Relaxed structures from a DFT study of CH4 adsorbed on bare CoSi2(111), ending in a Si-Co-Si trilayer

They can include metastable forms and reference structures, such as a clean host or a free molecule. Learned potentials proposed many of the starting structures, and made any amorphous part.

A slab (CCo27H4Si54), relaxed in r2SCAN+rVV10 with the first 27 atoms held:
86
Lattice="11.2586 0 0 -5.6293 9.7502 0 0 0 25" pbc="T T F"
Si 0 0 5
Si 3.753 0 5
Si 7.506 0 5
Si -1.876 3.25 5
Si 1.876 3.25 5
Si 5.629 3.25 5
Si -3.753 6.5 5
Si 0 6.5 5
Si 3.753 6.5 5
Co 0 2.167 5.766
Co 3.753 2.167 5.766
Co 7.506 2.167 5.766
Co -1.876 5.417 5.766
Co 1.876 5.417 5.766
Co 5.629 5.417 5.766
Co -3.753 8.667 5.766
Co 0 8.667 5.766
Co 3.753 8.667 5.766
Si 1.876 1.083 6.532
Si 5.629 1.083 6.532
Si 9.382 1.083 6.532
Si 0 4.333 6.532
Si 3.753 4.333 6.532
Si 7.506 4.333 6.532
Si -1.876 7.583 6.532
Si 1.876 7.583 6.532
Si 5.629 7.583 6.532
Si 0.005 2.163 8.041
Si 3.758 2.163 8.041
Si 7.511 2.163 8.041
Si -1.871 5.413 8.041
Si 1.881 5.413 8.041
Si 5.634 5.412 8.042
Si -3.747 8.664 8.042
Si 0.005 8.664 8.041
Si 3.757 8.664 8.042
Co 1.882 1.08 8.844
Co 5.634 1.08 8.844
Co 9.387 1.08 8.844
Co 0.005 4.33 8.845
Co 3.757 4.329 8.844
Co 7.511 4.329 8.844
Co -1.871 7.58 8.844
Co 1.881 7.58 8.844
Co 5.634 7.58 8.843
Si -1.872 3.247 9.636
Si 1.881 3.247 9.637
Si 5.634 3.247 9.636
Si -3.748 6.497 9.631
Si 0.005 6.497 9.636
Si 3.757 6.497 9.632
Si -5.625 9.748 9.633
Si -1.872 9.747 9.636
Si 1.881 9.747 9.636
Si 1.887 1.077 11.139
Si 5.64 1.077 11.139
Si 9.392 1.077 11.139
Si 0.01 4.327 11.14
Si 3.762 4.326 11.139
Si 7.517 4.326 11.139
Si -1.865 7.577 11.139
Si 1.885 7.577 11.139
Si 5.639 7.577 11.14
Co -1.868 3.244 11.932
Co 1.885 3.244 11.932
Co 5.638 3.244 11.932
Co -3.744 6.494 11.925
Co 0.009 6.495 11.932
Co 3.761 6.494 11.926
Co -5.621 9.745 11.928
Co -1.867 9.745 11.932
Co 1.885 9.745 11.932
Si 0.006 2.162 12.589
Si 3.759 2.163 12.59
Si 7.511 2.163 12.59
Si -1.871 5.413 12.588
Si 1.883 5.413 12.588
Si 5.635 5.413 12.581
Si -3.747 8.663 12.584
Si 0.006 8.663 12.59
Si 3.758 8.663 12.585
H 5.644 8.239 15.489
H 6.566 6.744 15.75
H 4.789 6.707 15.759
C 5.667 7.292 16.025
H 5.668 7.481 17.097

A slab (CCo27H4Si54), relaxed in r2SCAN+rVV10 with the first 27 atoms held:
86
Lattice="11.2586 0 0 -5.6293 9.7502 0 0 0 25" pbc="T T F"
Si 0 0 5
Si 3.753 0 5
Si 7.506 0 5
Si -1.876 3.25 5
Si 1.876 3.25 5
Si 5.629 3.25 5
Si -3.753 6.5 5
Si 0 6.5 5
Si 3.753 6.5 5
Co 0 2.167 5.766
Co 3.753 2.167 5.766
Co 7.506 2.167 5.766
Co -1.876 5.417 5.766
Co 1.876 5.417 5.766
Co 5.629 5.417 5.766
Co -3.753 8.667 5.766
Co 0 8.667 5.766
Co 3.753 8.667 5.766
Si 1.876 1.083 6.532
Si 5.629 1.083 6.532
Si 9.382 1.083 6.532
Si 0 4.333 6.532
Si 3.753 4.333 6.532
Si 7.506 4.333 6.532
Si -1.876 7.583 6.532
Si 1.876 7.583 6.532
Si 5.629 7.583 6.532
Si 0.006 2.163 8.041
Si 3.758 2.162 8.041
Si 7.511 2.163 8.041
Si -1.871 5.413 8.041
Si 1.882 5.412 8.042
Si 5.635 5.413 8.041
Si -3.747 8.664 8.041
Si 0.005 8.664 8.042
Si 3.759 8.664 8.042
Co 1.882 1.08 8.844
Co 5.634 1.081 8.844
Co 9.388 1.081 8.844
Co 0.005 4.329 8.844
Co 3.759 4.329 8.844
Co 7.511 4.33 8.845
Co -1.872 7.581 8.844
Co 1.882 7.581 8.843
Co 5.636 7.581 8.844
Si -1.872 3.247 9.637
Si 1.881 3.247 9.636
Si 5.635 3.247 9.636
Si -3.748 6.497 9.636
Si 0.004 6.497 9.632
Si 3.758 6.497 9.63
Si -5.624 9.748 9.636
Si -1.872 9.748 9.636
Si 1.881 9.748 9.634
Si 1.887 1.077 11.139
Si 5.64 1.077 11.139
Si 9.393 1.078 11.139
Si 0.01 4.326 11.139
Si 3.764 4.325 11.139
Si 7.517 4.327 11.14
Si -1.866 7.578 11.139
Si 1.887 7.578 11.14
Si 5.642 7.578 11.139
Co -1.867 3.244 11.933
Co 1.886 3.245 11.932
Co 5.639 3.244 11.932
Co -3.743 6.495 11.932
Co 0.009 6.495 11.927
Co 3.763 6.495 11.922
Co -5.619 9.745 11.932
Co -1.867 9.745 11.932
Co 1.886 9.745 11.93
Si 0.006 2.163 12.59
Si 3.759 2.163 12.59
Si 7.512 2.162 12.59
Si -1.869 5.413 12.589
Si 1.883 5.413 12.581
Si 5.635 5.413 12.586
Si -3.746 8.663 12.59
Si 0.005 8.663 12.586
Si 3.76 8.664 12.583
H 1.89 7.826 15.312
H 3.196 6.712 15.766
H 1.5 6.222 15.969
C 2.196 7.058 16.02
H 2.196 7.47 17.027

A slab (CCo27H4Si54), relaxed in rev-vdW-DF2 with the first 27 atoms held:
86
Lattice="11.3464 0 0 -5.6732 9.8263 0 0 0 25.195" pbc="T T F"
Si 0 0 5.039
Si 3.782 0 5.039
Si 7.564 0 5.039
Si -1.891 3.275 5.039
Si 1.891 3.275 5.039
Si 5.673 3.275 5.039
Si -3.782 6.551 5.039
Si 0 6.551 5.039
Si 3.782 6.551 5.039
Co 0 2.184 5.811
Co 3.782 2.184 5.811
Co 7.565 2.184 5.811
Co -1.891 5.459 5.811
Co 1.891 5.459 5.811
Co 5.673 5.459 5.811
Co -3.782 8.735 5.811
Co 0 8.735 5.811
Co 3.782 8.735 5.811
Si 1.891 1.091 6.583
Si 5.673 1.091 6.583
Si 9.455 1.091 6.583
Si 0 4.367 6.583
Si 3.782 4.367 6.583
Si 7.564 4.367 6.583
Si -1.891 7.642 6.583
Si 1.891 7.642 6.583
Si 5.673 7.642 6.583
Si 0.005 2.18 8.102
Si 3.786 2.18 8.102
Si 7.569 2.181 8.102
Si -1.887 5.456 8.103
Si 1.895 5.455 8.103
Si 5.678 5.456 8.103
Si -3.778 8.732 8.102
Si 0.003 8.732 8.103
Si 3.787 8.732 8.103
Co 1.895 1.089 8.917
Co 5.677 1.089 8.916
Co 9.46 1.089 8.916
Co 0.004 4.363 8.916
Co 3.787 4.363 8.916
Co 7.569 4.364 8.917
Co -1.887 7.64 8.916
Co 1.895 7.639 8.915
Co 5.678 7.64 8.916
Si -1.887 3.272 9.727
Si 1.895 3.272 9.726
Si 5.678 3.272 9.727
Si -3.778 6.548 9.727
Si 0.004 6.547 9.723
Si 3.787 6.547 9.723
Si -5.669 9.823 9.726
Si -1.887 9.823 9.726
Si 1.895 9.824 9.723
Si 1.9 1.086 11.232
Si 5.682 1.086 11.232
Si 9.465 1.087 11.232
Si 0.009 4.36 11.232
Si 3.792 4.36 11.232
Si 7.573 4.361 11.233
Si -1.883 7.637 11.232
Si 1.9 7.636 11.232
Si 5.683 7.637 11.232
Co -1.883 3.27 12.04
Co 1.899 3.27 12.039
Co 5.681 3.27 12.039
Co -3.774 6.546 12.04
Co 0.008 6.545 12.034
Co 3.79 6.545 12.034
Co -5.665 9.821 12.039
Co -1.884 9.821 12.039
Co 1.899 9.821 12.034
Si 0.004 2.18 12.729
Si 3.787 2.18 12.729
Si 7.569 2.179 12.728
Si -1.886 5.456 12.728
Si 1.896 5.455 12.723
Si 5.677 5.456 12.728
Si -3.777 8.731 12.729
Si 0.005 8.731 12.723
Si 3.787 8.731 12.722
H 1.08 7.21 15.781
H 2.87 7.186 15.831
H 1.991 8.745 15.921
C 1.97 7.687 16.211
H 1.939 7.606 17.304

A slab (CCo27H4Si54), relaxed in vdW-DF2 with the first 27 atoms held:
86
Lattice="11.6053 0 0 -5.8027 10.0505 0 0 0 25.77" pbc="T T F"
Si 0 0 5.154
Si 3.869 0 5.154
Si 7.737 0 5.154
Si -1.934 3.35 5.154
Si 1.934 3.35 5.154
Si 5.802 3.35 5.154
Si -3.869 6.7 5.154
Si 0 6.7 5.154
Si 3.869 6.7 5.154
Co 0 2.234 5.944
Co 3.869 2.234 5.944
Co 7.737 2.234 5.944
Co -1.934 5.584 5.944
Co 1.934 5.584 5.944
Co 5.802 5.584 5.944
Co -3.869 8.934 5.944
Co 0 8.934 5.944
Co 3.869 8.934 5.944
Si 1.934 1.116 6.733
Si 5.802 1.116 6.733
Si 9.671 1.116 6.733
Si 0 4.466 6.733
Si 3.869 4.466 6.733
Si 7.737 4.466 6.733
Si -1.934 7.817 6.733
Si 1.934 7.817 6.733
Si 5.802 7.817 6.733
Si 0.005 2.23 8.281
Si 3.873 2.23 8.281
Si 7.742 2.23 8.281
Si -1.929 5.58 8.281
Si 1.939 5.579 8.282
Si 5.808 5.58 8.281
Si -3.864 8.931 8.28
Si 0.005 8.931 8.282
Si 3.874 8.931 8.281
Co 1.939 1.113 9.125
Co 5.807 1.114 9.125
Co 9.676 1.114 9.125
Co 0.005 4.463 9.125
Co 3.873 4.463 9.125
Co 7.742 4.464 9.126
Co -1.93 7.814 9.125
Co 1.939 7.814 9.124
Co 5.808 7.814 9.125
Si -1.93 3.347 9.969
Si 1.939 3.347 9.968
Si 5.807 3.347 9.969
Si -3.864 6.697 9.969
Si 0.004 6.697 9.965
Si 3.873 6.697 9.966
Si -5.798 10.047 9.968
Si -1.93 10.047 9.968
Si 1.939 10.048 9.966
Si 1.945 1.109 11.501
Si 5.813 1.11 11.501
Si 9.683 1.11 11.501
Si 0.011 4.459 11.501
Si 3.88 4.459 11.501
Si 7.748 4.46 11.502
Si -1.924 7.81 11.501
Si 1.946 7.81 11.501
Si 5.814 7.81 11.501
Co -1.925 3.344 12.325
Co 1.944 3.343 12.324
Co 5.812 3.344 12.325
Co -3.859 6.694 12.325
Co 0.01 6.694 12.32
Co 3.878 6.694 12.321
Co -5.793 10.045 12.325
Co -1.925 10.045 12.324
Co 1.944 10.044 12.321
Si 1.939 5.579 13.049
Si 0.004 8.931 13.049
Si 0.004 2.23 13.055
Si 3.873 2.23 13.054
Si 7.742 2.229 13.054
Si -1.929 5.581 13.054
Si 5.807 5.581 13.054
Si -3.864 8.93 13.055
Si 3.874 8.931 13.051
H 2.659 7.323 16.145
H 0.887 7.287 16.308
H 1.747 8.845 16.285
C 1.798 7.805 16.609
H 1.899 7.766 17.693
